Relaxed crystal structures

Cr3Pt (Pm-3n), relaxed in PBE:
{"group": "Pm-3n", "cell": {"a": 4.74}, "sites": [["Cr", "6c", 0.25, 0, 0.5], ["Pt", "2a", 0, 0, 0]]}

Ti3Mn (Pm-3n), relaxed in PBEsol:
{"group": "Pm-3n", "cell": {"a": 4.915}, "sites": [["Ti", "6c", 0.25, 0, 0.5], ["Mn", "2a", 0, 0, 0]]}
